Relaxed structures: I41/a ZrGeO4(001) on F-43m YPtSb(100)

2 cells of ZrGeO4(001) on 2 of YPtSb(100), with [1-10] along [001]; the film is strained by −4.6% and −4.6% in the plane and +4.6% along its normal. The learned potential PET-MAD placed the film on the substrate, for up to three pairs of terminations. DFT then relaxed up to 6 Å on each side of the interface, with the rest of the substrate held and the rest of the film rigid, and the same atoms of each slab alone.

The interface (14 Ge, 56 O, 14 Pt, 14 Sb, 14 Y and 14 Zr atoms), relaxed in r2SCAN+rVV10:
126
Lattice="4.6425 4.6425 0 -4.6425 4.6425 0 0 0 56" pbc="T T F"
Pt 0.003 2.327 6.97
Y 0.005 4.763 8.112
Sb -2.248 6.967 8.057
Sb 2.256 6.968 8.052
Y 0.004 9.173 8.111
Pt -2.323 4.646 9.734
Pt 2.321 4.645 9.734
Y -2.32 2.324 11.377
Y 2.325 2.325 11.378
Sb -4.639 4.644 11.375
Sb 0.003 4.645 11.375
Pt 0 2.321 13.001
Pt 0 6.964 13.001
Y 0 0 14.643
Sb -2.321 2.321 14.643
Sb 2.321 2.321 14.643
Y 0 4.643 14.643
Pt -2.321 4.643 16.284
Pt 2.321 4.643 16.284
Sb 0 0 17.925
Y -2.321 2.321 17.925
Y 2.321 2.321 17.925
Sb 0 4.643 17.925
Pt 0 2.321 19.567
Pt 0 6.964 19.567
Y 0 0 21.208
Sb -2.321 2.321 21.208
Sb 2.321 2.321 21.208
Y 0 4.643 21.208
Pt -2.321 4.643 22.85
Pt 2.321 4.643 22.85
Y -2.32 2.338 24.461
Sb 0.027 4.646 24.537
Sb 4.619 4.651 24.524
Y -2.314 6.943 24.461
Pt 0.037 2.364 26.165
Pt -0.015 6.946 26.17
Sb -2.309 2.542 27.584
Sb -2.339 6.87 27.655
Y 4.313 4.677 27.944
Y 0.359 4.741 28.016
Pt -2.164 4.681 29.276
O 0.148 0.539 29.913
O 1.179 5.105 30.424
O -1.566 2.898 30.609
O -1.178 7.676 30.569
Ge -2.095 6.28 31.072
Ge 2.163 6.237 31.366
Zr -0.091 3.918 31.597
Zr 0.018 8.806 31.593
O 1.145 2.377 31.947
O -1.141 5.508 32.424
O 3.365 5.503 32.415
O 1.082 7.16 32.375
O 1.028 4.732 33.333
O -1.08 3.164 33.414
O -3.591 4.861 33.405
O -1.098 7.839 33.411
Zr -0.086 6.276 34.233
Zr -0.117 1.61 34.319
Ge 2.256 3.944 34.272
Ge -2.378 3.965 34.269
O 1.42 2.701 35.148
O 1.436 7.363 35.15
O -1.568 5.185 35.2
O 3.039 5.183 35.217
O -0.889 2.711 36.13
O -3.917 5.192 36.133
O 0.725 5.192 36.133
O -0.889 7.353 36.13
Ge -0.081 3.95 37.041
Zr -2.402 6.271 37.041
Zr 2.241 6.271 37.041
Ge -0.082 8.593 37.041
O -1.327 4.753 37.949
O 3.316 4.753 37.949
O 1.157 3.14 37.951
O 1.157 7.782 37.951
O -1.325 2.432 38.892
O -3.488 5.46 38.889
O 1.154 5.46 38.889
O -1.325 7.074 38.892
Ge -0.081 1.628 39.802
Zr -2.403 3.951 39.801
Zr 2.239 3.951 39.801
Ge -0.081 6.271 39.802
O 0.725 2.87 40.709
O -0.889 5.031 40.711
O 3.753 5.031 40.711
O 0.725 7.513 40.709
O -3.21 5.032 41.65
O 1.432 5.032 41.65
O -1.596 2.871 41.652
O -1.596 7.513 41.652
Zr -0.081 3.95 42.56
Ge -2.403 6.272 42.56
Ge 2.24 6.272 42.56
Zr -0.081 8.592 42.56
O 0.995 2.432 43.468
O -1.165 5.461 43.47
O 3.478 5.461 43.47
O 0.995 7.074 43.468
O -1.167 3.133 44.416
O -3.644 4.758 44.417
O 0.999 4.758 44.417
O -1.167 7.776 44.416
Zr -0.084 1.625 45.318
Ge -2.404 3.946 45.325
Ge 2.238 3.946 45.325
Zr -0.084 6.268 45.318
O 1.419 2.691 46.198
O -1.589 5.206 46.197
O 3.054 5.206 46.197
O 1.419 7.333 46.198
O -0.928 2.779 47.23
O -3.884 5.116 47.231
O 0.759 5.116 47.231
O -0.928 7.422 47.23
Zr -2.406 6.268 48.005
Zr 2.237 6.268 48.005
Ge -0.085 3.947 48.243
Ge -0.085 8.589 48.243
O 1.098 2.937 49.046
O -1.268 4.957 49.046
O 3.375 4.957 49.046
O 1.098 7.58 49.046

The strained slab of I41/a ZrGeO4(001) alone (14 Ge, 56 O and 14 Zr atoms), relaxed in r2SCAN+rVV10:
84
Lattice="4.6425 4.6425 0 -4.6425 4.6425 0 0 0 32" pbc="T T F"
O -1.436 2.806 6.747
O -3.444 5.076 6.748
O 1.198 5.075 6.748
O -1.436 7.449 6.748
Ge -2.44 6.262 7.548
Ge 2.202 6.262 7.548
Zr -0.119 3.941 7.782
Zr -0.119 8.584 7.782
O 1.038 2.464 8.566
O -1.276 5.418 8.566
O 3.367 5.418 8.566
O 1.038 7.106 8.567
O -1.181 3.123 9.595
O -3.7 4.759 9.596
O 0.943 4.759 9.595
O -1.181 7.765 9.595
Zr -0.119 1.62 10.48
Ge -2.44 3.941 10.467
Ge 2.203 3.941 10.467
Zr -0.119 6.263 10.48
O 1.388 2.707 11.381
O -1.626 5.176 11.38
O 3.017 5.176 11.38
O 1.388 7.349 11.381
O -0.926 2.701 12.33
O -3.954 5.183 12.333
O 0.688 5.183 12.333
O -0.926 7.344 12.33
Ge -0.119 3.941 13.241
Zr -2.439 6.261 13.241
Zr 2.203 6.261 13.241
Ge -0.119 8.584 13.241
O -1.364 4.744 14.149
O 3.279 4.744 14.149
O 1.119 3.131 14.151
O 1.119 7.773 14.151
O -1.363 2.422 15.092
O -3.526 5.451 15.088
O 1.117 5.45 15.088
O -1.363 7.065 15.092
Ge -0.119 1.619 16.001
Zr -2.441 3.941 16
Zr 2.202 3.941 16
Ge -0.118 6.261 16.001
O 0.688 2.861 16.909
O -0.926 5.021 16.911
O 3.716 5.022 16.911
O 0.688 7.504 16.909
O -3.248 5.022 17.849
O 1.395 5.023 17.849
O -1.633 2.862 17.852
O -1.633 7.504 17.852
Zr -0.118 3.94 18.76
Ge -2.44 6.262 18.76
Ge 2.203 6.262 18.76
Zr -0.118 8.583 18.76
O 0.957 2.422 19.668
O -1.202 5.452 19.67
O 3.441 5.452 19.67
O 0.957 7.065 19.668
O -1.204 3.124 20.616
O -3.681 4.749 20.617
O 0.962 4.749 20.617
O -1.204 7.766 20.616
Zr -0.121 1.616 21.518
Ge -2.441 3.937 21.525
Ge 2.201 3.937 21.525
Zr -0.121 6.259 21.518
O 1.382 2.681 22.398
O -1.626 5.196 22.397
O 3.016 5.196 22.397
O 1.382 7.324 22.398
O -0.965 2.77 23.43
O -3.921 5.106 23.431
O 0.721 5.107 23.431
O -0.965 7.413 23.43
Zr -2.443 6.258 24.205
Zr 2.2 6.258 24.205
Ge -0.122 3.938 24.443
Ge -0.122 8.58 24.443
O 1.061 2.928 25.246
O -1.305 4.947 25.246
O 3.338 4.947 25.246
O 1.061 7.57 25.246
